Relaxed structures from a DFT study of these cases:
- Mg on Zn's site near the interface of amorphous HfO2 on amorphous InGaZn4O7
- Mg on Zn's site with added H near the interface of amorphous HfO2 on amorphous InGaZn4O7

They can include metastable forms and reference structures, such as a clean host or a free molecule. Learned potentials proposed many of the starting structures, and made any amorphous part.

A periodic cell (Ga11Hf40In11MgO157Zn43), relaxed in r2SCAN:
263
Lattice="11 0 0 0 11 0 0 0 26.5684" pbc="T T T"
O 4.389 8.61 0.142
O 10.948 7.109 0.552
O 2.951 6.471 0.663
In 1.464 2.506 0.849
O 6.777 8.964 0.909
O 9.718 9.489 0.87
Zn 7.343 7.103 1.111
Zn 0.158 10.775 1.054
O 6.178 5.544 1.317
Zn 5.904 1.788 1.423
O 1.285 4.471 1.479
Zn 2.86 8.36 1.452
O 1.863 9.958 1.493
O 5.17 10.974 1.523
In 7.992 10.508 1.58
O 10.857 1.564 2.028
Zn 4.429 6.014 1.967
Zn 3.327 0.055 2.155
Zn 10.171 7.923 2.175
O 7.802 1.437 2.315
O 2.627 1.855 2.477
Zn 5.541 9.137 2.498
O 5.405 3.235 2.579
O 8.905 4.122 2.677
Zn 6.929 4.363 2.696
Ga 9.301 2.357 2.777
O 8.428 7.253 2.782
O 4.244 7.799 2.875
Zn 1.476 5.175 3.22
O 3.456 5.418 3.61
O 7.051 9.952 3.574
Zn 0.989 1.839 3.716
In 3.74 3.211 3.735
O 0.12 6.511 3.652
O 10.262 9.177 3.908
O 3.995 10.585 4.011
In 9.053 5.709 4.12
Zn 5.797 0.241 4.371
O 1.724 3.524 4.443
Zn 8.212 8.683 4.44
O 9.965 1.882 4.518
O 7.098 4.885 4.621
Ga 3.628 7.047 4.6
O 2.198 8.356 4.57
Zn 10.144 10.943 4.716
Ga 0.41 7.962 4.765
O 5.038 2.066 5.031
O 1.275 0.299 5.091
Ga 2.744 10.033 5.168
Zn 6.374 3.368 5.474
O 8.287 7.202 5.669
O 5.058 7.384 5.708
Zn 1.059 4.693 5.916
O 10.06 4.965 5.863
Zn 9.573 3.073 6.107
Zn 6.54 6.149 6.094
O 8.902 10.405 6.106
O 2.388 6.098 6.262
O 6.017 10.85 6.373
Ga 1.193 1.357 6.639
O 0.102 7.949 6.574
O 7.778 2.428 6.733
Zn 5.374 8.99 6.735
Zn 4.686 1.306 6.765
Ga 7.693 0.51 6.936
O 0.472 3.002 6.929
O 5.366 4.513 6.877
O 3.301 9.494 6.884
In 9.482 6.583 7.323
O 2.864 1.136 7.394
Zn 10.202 9.578 7.362
Zn 3.727 5.314 7.47
Zn 2.004 7.672 7.548
O 0.117 0.305 7.711
O 7.65 5.531 7.966
O 6.36 8.349 8.333
In 6.601 3.658 8.414
O 5.244 2.026 8.498
Ga 2.674 10.468 8.465
O 7.701 0.28 8.749
Zn 0.668 3.907 8.716
O 10.711 5.591 8.732
O 9.408 8.406 8.748
O 3.514 6.904 8.831
O 2.631 4.158 8.88
O 1.48 9.091 8.851
Zn 3.332 2.366 9.202
Ga 0.25 0.952 9.442
Zn 4.651 8.366 9.441
Zn 5.749 0.559 9.633
In 6.761 6.473 9.594
O 4.206 10.259 9.592
O 2.054 0.793 9.825
O 10.698 2.627 9.812
In 7.71 9.359 9.799
O 5.382 4.9 10.024
In 10.941 8.976 10.303
Zn 8.282 1.359 10.429
O 7.389 3.127 10.403
In 3.337 5.509 10.443
O 10.099 10.916 10.382
Ga 10.301 5.935 10.466
O 6.087 8.017 10.842
O 8.449 6.136 10.874
O 4.088 2.11 11.036
O 6.91 0.001 11.1
O 0.541 7.142 11.07
Zn 5.596 3.356 11.364
O 8.953 8.886 11.496
In 3.32 10.991 11.529
Zn 8.431 4.283 11.633
O 10.434 4.575 11.728
Zn 10.774 2.648 11.772
O 1.585 9.809 11.931
O 3.714 6.946 12.021
O 2.307 4.617 12.076
Mg 2.014 7.916 12.139
O 9.091 1.617 12.298
Zn 9.424 10.646 12.253
Zn 2.749 2.68 12.386
Zn 8.314 7.402 12.545
Ga 5.178 7.95 12.547
O 4.713 9.74 12.579
Zn 6.373 10.789 12.946
O 1.025 1.838 12.96
Zn 0.558 5.462 13.099
O 5.145 4.021 13.159
O 6.554 7.035 13.404
O 3.72 0.94 13.453
O 8.181 4.115 13.555
Zn 3.481 5.105 13.626
Zn 1.056 10.859 13.67
O 6.544 1.625 13.784
O 1.403 7.137 13.775
Ga 8.275 2.285 13.87
O 9.562 6.668 13.876
O 10.207 9.976 13.88
Zn 6.482 5.096 13.967
Zn 10.754 8.13 14.341
O 7.16 9.593 14.282
O 2.949 3.203 14.389
O 10.928 4.271 14.638
Zn 4.077 10.258 14.596
Hf 4.804 2.236 14.679
O 4.513 8.201 14.72
O 2.187 9.716 14.88
Hf 1.13 2.687 14.978
O 9.323 1.536 15.185
Hf 9.274 5.263 15.342
O 3.103 5.749 15.433
Hf 2.579 7.708 15.432
Hf 8.742 10.328 15.371
Hf 6.501 7.85 15.523
O 0.987 0.847 15.582
O 7.258 5.898 15.603
O 4.76 0.688 16.016
O 5.096 3.766 16.036
O 8.466 8.347 16.109
O 8.192 3.76 16.224
O 0.645 7.945 16.165
O 7.529 0.47 16.535
O 10.245 10.002 16.625
O 1.829 3.305 16.804
Hf 1.309 10.274 16.86
O 5.375 6.57 17.014
O 5.871 9.105 17.008
Hf 3.381 4.627 17.123
O 9.811 6.027 17.12
Hf 8.726 2.069 17.226
O 2.901 8.778 17.196
Hf 6.595 4.716 17.372
Hf 10.091 8.033 17.468
Hf 5.842 0.072 17.664
O 1.938 0.695 18.077
O 10.246 3.515 18.062
Hf 4.468 7.923 18.194
O 10.151 1.032 18.295
O 7.238 2.864 18.331
O 2.965 6.226 18.309
Hf 0.903 2.302 18.514
O 4.882 4.266 18.5
O 0.324 9.388 18.649
O 7.679 5.807 18.737
O 8.74 8.662 18.917
O 7.494 0.29 19.001
O 4.733 9.876 18.972
O 5.083 1.487 19.207
O 2.311 3.796 19.215
Hf 9.56 5.106 19.184
O 0.273 6.832 19.315
Hf 9.357 10.601 19.566
O 5.628 7.411 19.835
Hf 4.181 3.225 20.089
Hf 1.835 5.668 20.083
Hf 7.202 1.983 20.317
Hf 7.653 7.684 20.3
O 8.643 3.63 20.38
Hf 1.063 8.767 20.377
O 0.625 1.99 20.518
O 2.747 7.563 20.612
O 2.387 10.306 20.563
Hf 4.348 10.965 20.559
O 10.94 4.664 20.737
O 8.978 1.114 20.848
O 8.971 6.395 20.937
O 5.891 3.409 21.11
O 10.871 10.338 21.056
O 3.325 1.664 21.187
O 3.567 4.995 21.191
O 8.342 9.509 21.287
O 6.156 0.51 21.43
Hf 10.007 2.734 21.569
Hf 4.68 7.368 21.672
Hf 1.576 0.709 21.843
O 4.698 9.435 21.894
O 10.946 7.979 22.063
O 6.699 7.977 22.164
O 1.398 5.935 22.314
Hf 10.212 5.887 22.469
O 5.735 5.873 22.646
O 7.848 2.525 22.671
Hf 6.581 10.032 22.72
Hf 9.874 9.861 22.848
O 10.833 1.145 22.949
O 1.729 3.251 22.96
Hf 6.536 4.059 22.974
O 1.635 9.716 23.008
Hf 2.951 4.676 23.143
O 10.295 3.933 23.205
O 8.269 5.479 23.441
O 3.559 7.273 23.365
Hf 1.529 7.705 23.464
O 4.618 3.473 23.632
O 8.273 10.878 23.562
O 2.355 0.989 23.789
O 8.826 8.259 23.784
Hf 7.1 7.067 24.098
O 5.718 0.584 24.233
Hf 0.535 2.463 24.489
O 10.952 6.712 24.478
O 6.042 8.88 24.509
Hf 7.752 1.502 24.655
O 10.774 9.665 24.736
Hf 4.056 1.878 24.855
Zn 9.133 4.137 24.9
O 2.455 5.668 24.865
O 7.176 3.571 24.975
Hf 1.834 10.424 25.007
O 9.539 2.088 25.109
O 5.59 6.106 25.259
O 2.14 8.404 25.288
Hf 3.904 7.157 25.477
O 2.391 2.905 25.591
Hf 9.844 8.089 25.642
O 10.979 4.1 25.743
O 3.657 0.019 25.77
O 8.183 6.989 25.912
O 0.81 0.873 26.055
Hf 5.554 10.177 26.064
O 7.279 0.387 26.32
Zn 5.903 4.394 26.27
O 5.104 2.597 26.38
Hf 1.088 5.635 26.408

A periodic cell (Ga11Hf40In11MgO157Zn43), relaxed in HSE06:
263
Lattice="11 0 0 0 11 0 0 0 26.5684" pbc="T T T"
O 4.427 8.621 0.069
O 2.974 6.487 0.622
O 10.96 7.125 0.551
In 1.471 2.551 0.847
O 6.796 8.986 0.894
O 9.731 9.506 0.898
Zn 0.155 10.819 1.043
Zn 7.345 7.114 1.104
O 6.172 5.555 1.305
Zn 5.889 1.82 1.442
Zn 2.886 8.4 1.351
O 1.896 10.004 1.367
O 5.173 -0.001 1.476
O 1.31 4.512 1.468
In 7.998 10.53 1.56
Zn 4.41 6.008 1.946
O 10.859 1.613 2.01
Zn 3.327 0.102 2.128
Zn 10.172 7.92 2.203
O 7.808 1.459 2.253
O 2.612 1.891 2.477
Zn 5.559 9.206 2.464
O 5.351 3.269 2.584
O 8.871 4.134 2.701
Zn 6.892 4.381 2.716
Ga 9.289 2.376 2.763
O 8.422 7.249 2.788
O 4.267 7.848 2.792
Zn 1.467 5.206 3.229
O 3.447 5.489 3.636
O 7.057 9.982 3.57
Zn 0.968 1.873 3.721
O 0.095 6.514 3.683
In 3.716 3.235 3.764
O 10.263 9.172 3.947
O 3.969 10.573 3.972
In 9.012 5.71 4.145
Zn 5.755 0.197 4.442
O 1.712 3.562 4.444
Zn 8.196 8.668 4.423
O 9.937 1.879 4.495
Ga 3.708 7.173 4.487
O 7.051 4.885 4.633
O 2.192 8.344 4.582
Ga 0.401 7.945 4.814
Zn 10.113 10.943 4.751
O 1.266 0.328 5.084
O 4.989 2.082 5.056
Ga 2.719 10.049 5.151
Zn 6.329 3.381 5.532
O 8.24 7.2 5.68
O 5.031 7.44 5.709
O 9.985 4.952 5.872
Zn 0.984 4.672 5.958
Zn 9.52 3.052 6.105
Zn 6.484 6.162 6.094
O 8.886 10.451 6.16
O 5.982 10.85 6.414
O 2.229 6.028 6.506
O 0.027 7.938 6.598
Ga 1.168 1.353 6.651
Zn 4.653 1.311 6.802
O 7.736 2.422 6.766
O 0.403 2.971 6.934
O 5.338 4.553 6.914
Zn 5.263 8.982 6.909
O 3.285 9.586 6.852
Ga 7.645 0.51 6.988
In 9.424 6.572 7.345
O 2.824 1.187 7.424
Zn 10.146 9.559 7.405
Zn 3.683 5.302 7.551
O 0.158 0.248 7.725
Zn 1.861 7.523 7.747
O 7.607 5.546 8.011
Ga 2.628 10.459 8.431
O 5.231 2.063 8.522
In 6.568 3.683 8.454
O 6.242 8.353 8.505
Zn 0.642 3.903 8.723
O 10.694 5.6 8.727
O 7.634 0.243 8.797
O 9.368 8.389 8.791
O 1.471 9.062 8.896
O 2.603 4.106 8.954
O 3.51 6.894 9.016
Zn 3.308 2.309 9.223
Ga 0.21 0.919 9.447
O 4.193 10.361 9.478
Zn 5.737 0.545 9.614
In 6.687 6.481 9.624
O 2.004 0.749 9.849
O 10.708 2.603 9.814
Zn 4.543 8.436 9.804
In 7.687 9.329 9.872
O 5.377 4.85 10.047
O 10.005 10.912 10.342
O 7.376 3.09 10.432
In 10.931 8.974 10.371
Zn 8.242 1.317 10.475
In 3.31 5.413 10.5
Ga 10.299 5.952 10.465
O 8.443 6.119 10.858
O 6.22 7.94 11.03
O 4.043 2.054 11.089
O 0.592 7.116 11.059
O 6.824 10.959 11.169
Zn 5.582 3.305 11.376
O 8.979 8.87 11.525
In 3.23 10.899 11.486
Zn 8.437 4.275 11.614
O 10.42 4.569 11.705
O 3.897 8.952 11.744
Zn 10.787 2.649 11.763
O 1.35 9.841 11.942
O 2.196 4.509 12.102
Mg 2.174 7.976 12.075
O 9.118 1.616 12.321
Zn 2.68 2.648 12.3
O 3.808 6.487 12.263
Zn 9.427 10.639 12.252
Zn 8.249 7.371 12.507
Ga 5.087 7.783 12.61
O 1.032 1.774 12.957
Zn 0.596 5.47 13.043
Zn 6.271 10.918 13.018
O 5.208 3.918 13.208
O 4.33 0.431 13.324
O 6.545 6.988 13.495
O 8.246 4.14 13.569
Zn 3.529 5.028 13.592
O 1.43 7.199 13.704
Zn 0.976 10.813 13.681
O 6.688 1.673 13.925
Ga 8.39 2.322 13.905
O 9.551 6.676 13.872
O 10.14 9.977 13.914
Zn 6.524 5.053 14.003
O 3.041 2.876 14.289
Zn 10.755 8.132 14.259
O 7.089 9.63 14.28
O 10.983 4.261 14.624
O 4.501 8.268 14.554
Hf 4.928 2.243 14.716
O 2.178 9.741 14.898
Zn 4.088 10.244 14.878
Hf 1.168 2.651 14.961
O 9.38 1.544 15.235
Hf 9.318 5.26 15.316
O 3.071 5.699 15.404
Hf 2.552 7.677 15.366
Hf 8.703 10.323 15.385
Hf 6.52 7.839 15.506
O 0.968 0.846 15.598
O 7.304 5.893 15.652
O 5.144 3.768 16.03
O 4.752 0.738 16.095
O 0.647 7.931 16.121
O 8.438 8.36 16.107
O 8.235 3.765 16.237
O 7.544 0.493 16.563
O 10.232 9.984 16.625
O 1.905 3.286 16.752
O 5.819 9.132 16.945
Hf 1.299 10.259 16.851
O 5.355 6.591 16.955
Hf 3.41 4.643 17.136
O 9.838 6.028 17.112
O 2.925 8.761 17.13
Hf 8.773 2.078 17.234
Hf 6.649 4.717 17.381
Hf 10.102 8.031 17.448
Hf 5.869 0.087 17.695
O 1.961 0.672 18.061
O 10.3 3.512 18.057
Hf 4.476 7.937 18.162
O 10.188 1.026 18.299
O 7.276 2.878 18.338
O 2.985 6.239 18.304
Hf 0.947 2.289 18.492
O 4.919 4.276 18.489
O 0.358 9.357 18.628
O 7.713 5.829 18.741
O 8.765 8.663 18.906
O 7.518 0.297 19.021
O 4.758 9.875 18.971
O 5.107 1.488 19.206
O 2.354 3.806 19.159
Hf 9.603 5.11 19.176
O 0.298 6.822 19.309
Hf 9.375 10.604 19.571
O 5.649 7.421 19.81
Hf 4.21 3.227 20.077
Hf 1.861 5.67 20.072
Hf 7.24 1.998 20.334
Hf 7.682 7.668 20.276
O 8.69 3.64 20.371
Hf 1.089 8.77 20.368
O 0.676 1.994 20.497
O 2.765 7.561 20.608
O 2.419 10.299 20.584
Hf 4.377 10.969 20.561
O 10.984 4.662 20.718
O 9.02 1.131 20.838
O 9.014 6.395 20.919
O 10.9 10.338 21.042
O 5.913 3.423 21.094
O 3.356 1.664 21.177
O 3.566 4.966 21.176
O 8.379 9.511 21.276
O 6.182 0.516 21.42
Hf 10.062 2.743 21.547
Hf 4.715 7.388 21.654
Hf 1.604 0.714 21.847
O 4.744 9.441 21.885
O 6.738 7.975 22.135
O 10.98 7.983 22.053
O 1.418 5.94 22.305
Hf 10.239 5.894 22.459
O 7.845 2.534 22.64
O 5.752 5.887 22.619
Hf 6.64 10.029 22.69
O 10.863 1.163 22.927
Hf 9.924 9.862 22.85
O 1.745 3.245 22.951
Hf 6.552 4.076 22.963
O 1.615 9.733 23.026
Hf 2.959 4.672 23.127
O 10.316 3.949 23.18
O 3.582 7.294 23.342
O 8.291 5.495 23.423
Hf 1.554 7.71 23.459
O 8.315 10.891 23.533
O 4.633 3.49 23.62
O 2.368 0.993 23.793
O 8.864 8.273 23.777
Hf 7.139 7.085 24.086
O 5.754 0.608 24.221
Hf 0.558 2.466 24.487
O 10.974 6.732 24.474
O 6.102 8.903 24.469
Hf 7.772 1.506 24.626
O 2.467 5.687 24.835
O 10.785 9.689 24.76
Hf 4.077 1.894 24.851
O 7.2 3.579 24.946
Zn 9.159 4.137 24.877
Hf 1.856 10.437 25.03
O 9.559 2.111 25.079
O 5.623 6.119 25.227
O 2.16 8.408 25.275
Hf 3.932 7.156 25.438
O 2.417 2.916 25.592
O 3.695 0.034 25.734
O 0.011 4.114 25.729
Hf 9.865 8.109 25.65
O 8.202 7.015 25.903
O 0.827 0.909 26.044
Hf 5.594 10.197 26.029
Zn 5.935 4.407 26.25
O 7.33 0.371 26.276
O 5.136 2.61 26.364
Hf 1.105 5.66 26.39

A periodic cell (Ga11Hf40In11MgO157Zn43, charge -1, net moment 1 μB), relaxed in HSE06:
263
Lattice="11 0 0 0 11 0 0 0 26.5684" pbc="T T T"
O 4.411 8.604 0.089
O 10.945 7.108 0.537
O 2.963 6.469 0.634
In 1.475 2.526 0.854
O 6.773 8.97 0.917
O 9.722 9.491 0.878
Zn 7.342 7.104 1.113
Zn 0.149 10.802 1.056
O 6.165 5.548 1.301
O 1.9 9.988 1.334
Zn 2.893 8.376 1.422
Zn 5.891 1.8 1.45
O 1.287 4.489 1.46
O 5.168 10.982 1.483
In 7.991 10.504 1.58
O 10.859 1.594 2.007
Zn 4.419 6.013 1.984
Zn 3.323 0.082 2.137
O 7.813 1.445 2.243
Zn 10.164 7.906 2.196
O 2.619 1.874 2.474
Zn 5.541 9.167 2.516
O 5.358 3.258 2.568
O 8.877 4.128 2.683
Zn 6.896 4.371 2.712
Ga 9.289 2.368 2.764
O 8.418 7.242 2.781
O 4.238 7.816 2.854
Zn 1.46 5.186 3.218
O 3.443 5.442 3.625
O 7.048 9.974 3.577
Zn 0.968 1.862 3.723
O 0.096 6.519 3.653
In 3.727 3.22 3.767
O 10.251 9.178 3.924
O 3.971 10.572 3.981
In 9.023 5.706 4.137
Zn 5.761 0.205 4.447
O 1.709 3.55 4.432
O 9.941 1.882 4.494
O 2.173 8.352 4.542
Zn 8.205 8.688 4.453
O 7.069 4.884 4.623
Ga 3.623 7.075 4.604
Ga 0.389 7.954 4.79
Zn 10.117 10.945 4.753
O 5.017 2.077 5.047
O 1.263 0.315 5.079
Ga 2.716 10.03 5.148
Zn 6.363 3.374 5.532
O 8.264 7.198 5.676
O 5.039 7.422 5.717
Zn 1.04 4.704 5.933
O 10.033 4.969 5.863
Zn 9.553 3.068 6.107
Zn 6.505 6.158 6.092
O 8.879 10.41 6.142
O 2.368 6.106 6.327
O 5.979 10.839 6.425
Ga 1.179 1.361 6.636
O 0.073 7.941 6.59
Zn 4.676 1.334 6.801
O 7.764 2.413 6.76
O 0.45 3 6.922
O 5.357 4.543 6.906
Zn 5.282 8.967 6.895
O 3.238 9.494 6.86
Ga 7.659 0.5 6.975
In 9.452 6.578 7.342
O 2.84 1.147 7.393
Zn 10.175 9.561 7.398
Zn 3.713 5.333 7.533
Zn 1.983 7.652 7.627
O 0.123 0.29 7.703
O 7.627 5.554 8
In 6.594 3.682 8.446
Ga 2.641 10.475 8.43
O 5.228 2.073 8.531
O 6.252 8.361 8.508
Zn 0.645 3.905 8.714
O 10.7 5.595 8.733
O 7.645 0.248 8.792
O 9.39 8.399 8.788
O 2.613 4.132 8.914
O 1.465 9.103 8.89
O 3.507 6.918 8.976
Zn 3.316 2.333 9.217
Ga 0.21 0.933 9.433
O 4.199 10.371 9.476
Zn 5.752 0.546 9.601
In 6.697 6.483 9.614
O 2.009 0.784 9.834
O 10.704 2.615 9.814
Zn 4.561 8.447 9.793
In 7.703 9.334 9.863
O 5.369 4.865 10.048
O 10.016 10.925 10.346
O 7.377 3.101 10.446
In 10.939 8.979 10.36
Zn 8.249 1.33 10.466
In 3.303 5.439 10.475
Ga 10.309 5.959 10.466
O 8.451 6.13 10.863
O 6.226 7.941 11.033
O 4.035 2.067 11.097
O 0.6 7.124 11.071
O 6.834 10.968 11.168
Zn 5.574 3.322 11.367
O 8.987 8.878 11.527
In 3.237 10.92 11.476
Zn 8.438 4.288 11.616
O 10.42 4.579 11.717
O 3.906 8.972 11.746
Zn 10.783 2.656 11.759
O 1.362 9.86 11.946
O 2.196 4.527 12.097
Mg 2.181 7.993 12.075
Zn 9.427 10.647 12.246
O 9.12 1.624 12.328
Zn 2.667 2.666 12.296
O 3.802 6.505 12.258
Zn 8.245 7.379 12.498
Ga 5.092 7.791 12.597
O 1.024 1.79 12.969
Zn 0.605 5.484 13.037
Zn 6.273 10.929 13.01
O 5.208 3.925 13.217
O 4.335 0.448 13.336
O 6.54 6.997 13.501
O 8.251 4.152 13.582
Zn 3.532 5.041 13.582
O 1.43 7.217 13.708
Zn 0.979 10.825 13.676
O 6.692 1.678 13.941
Ga 8.391 2.331 13.903
O 9.54 6.692 13.884
O 10.139 9.992 13.917
Zn 6.524 5.062 14.001
O 3.036 2.888 14.293
Zn 10.752 8.146 14.251
O 7.078 9.639 14.288
O 10.987 4.279 14.637
O 4.494 8.275 14.566
Hf 4.924 2.247 14.712
O 2.177 9.757 14.91
Zn 4.091 10.252 14.878
Hf 1.165 2.662 14.963
O 9.373 1.554 15.243
Hf 9.315 5.269 15.315
O 3.069 5.708 15.406
Hf 2.55 7.687 15.369
Hf 8.695 10.334 15.381
Hf 6.512 7.845 15.507
O 0.96 0.86 15.61
O 7.297 5.9 15.658
O 5.138 3.771 16.038
O 4.75 0.747 16.104
O 0.64 7.947 16.124
O 8.43 8.371 16.11
O 8.234 3.776 16.251
O 7.541 0.495 16.573
O 10.22 9.996 16.628
O 1.906 3.293 16.759
Hf 1.288 10.265 16.851
O 5.347 6.591 16.961
O 5.812 9.133 16.951
Hf 3.41 4.648 17.133
O 9.833 6.037 17.119
O 2.915 8.761 17.142
Hf 8.77 2.083 17.237
Hf 6.644 4.717 17.383
Hf 10.089 8.041 17.443
Hf 5.864 0.088 17.7
O 1.956 0.673 18.067
O 10.298 3.516 18.059
Hf 4.469 7.936 18.168
O 10.181 1.031 18.307
O 7.268 2.873 18.342
O 2.983 6.237 18.313
Hf 0.944 2.29 18.495
O 4.913 4.276 18.496
O 0.34 9.364 18.631
O 7.705 5.825 18.747
O 8.755 8.66 18.909
O 7.51 0.291 19.031
O 4.753 9.874 18.976
O 5.099 1.485 19.212
O 2.349 3.802 19.17
Hf 9.597 5.112 19.179
O 0.301 6.829 19.322
Hf 9.37 10.601 19.573
O 5.643 7.422 19.816
Hf 4.205 3.224 20.081
Hf 1.856 5.665 20.081
Hf 7.234 1.994 20.341
Hf 7.675 7.671 20.286
O 8.687 3.635 20.371
Hf 1.079 8.762 20.367
O 0.674 1.988 20.499
O 2.759 7.559 20.618
O 2.412 10.294 20.58
Hf 4.369 10.964 20.566
O 10.98 4.659 20.714
O 9.015 1.126 20.843
O 9.008 6.394 20.924
O 10.895 10.333 21.045
O 5.907 3.419 21.098
O 3.35 1.658 21.184
O 3.564 4.965 21.181
O 8.374 9.505 21.276
O 6.174 0.509 21.424
Hf 10.061 2.738 21.547
Hf 4.707 7.383 21.661
Hf 1.599 0.703 21.853
O 4.729 9.438 21.894
O 6.726 7.979 22.143
O 10.975 7.982 22.051
O 1.411 5.932 22.305
Hf 10.231 5.892 22.469
O 7.835 2.527 22.64
O 5.754 5.881 22.611
Hf 6.62 10.032 22.71
Hf 9.909 9.854 22.849
O 10.857 1.159 22.925
O 1.74 3.241 22.959
Hf 6.548 4.069 22.97
O 1.628 9.724 23.026
Hf 2.956 4.669 23.135
O 10.306 3.944 23.174
O 3.577 7.268 23.348
O 8.283 5.489 23.429
Hf 1.55 7.705 23.456
O 8.306 10.887 23.535
O 4.627 3.482 23.622
O 2.357 0.983 23.799
O 8.852 8.267 23.773
Hf 7.124 7.079 24.091
O 5.751 0.593 24.214
Hf 0.555 2.452 24.492
O 10.963 6.725 24.458
O 6.09 8.893 24.481
Hf 7.76 1.494 24.642
O 10.784 9.673 24.747
O 2.458 5.669 24.843
Hf 4.074 1.88 24.851
Zn 9.154 4.125 24.878
O 7.197 3.571 24.952
Hf 1.855 10.421 25.043
O 9.552 2.098 25.076
O 5.609 6.104 25.222
O 2.153 8.39 25.271
Hf 3.916 7.14 25.461
O 2.416 2.899 25.597
Hf 9.855 8.102 25.648
O 3.695 0.02 25.731
O 0.005 4.105 25.714
O 8.188 7.015 25.902
O 0.818 0.895 26.04
Hf 5.585 10.176 26.058
O 7.328 0.344 26.277
Zn 5.927 4.395 26.263
O 5.144 2.586 26.355
Hf 1.098 5.644 26.397
